Relaxed structures: GaTe on HfS2

In the stack, the two sheets are strained by up to about 3% to share a cell.

The stack (Ga6Hf4S8Te6), relaxed in r2SCAN+rVV10:
24
Lattice="7.1499 0 0 -3.575 6.192 0 0 0 25.3876" pbc="T T F"
S -0.002 2.066 6.973
S 3.575 2.063 6.978
S -1.785 5.16 6.977
S 1.785 5.161 6.976
Hf -0.001 0.001 8.438
Hf 3.574 -0.001 8.437
Hf -1.785 3.095 8.437
Hf 1.787 3.097 8.437
S 1.782 1.037 9.897
S 5.36 1.028 9.902
S 0.002 4.129 9.907
S 3.582 4.127 9.89
Te 2.698 0.164 13.46
Te -0.877 2.239 13.455
Te 2.684 4.299 13.467
Ga 0.311 0.171 14.695
Ga 3.887 2.234 14.695
Ga 0.307 4.297 14.702
Ga 0.31 0.169 17.129
Ga 3.886 2.235 17.128
Ga 0.309 4.297 17.131
Te 2.693 0.171 18.364
Te -0.882 2.233 18.365
Te 2.694 4.298 18.365
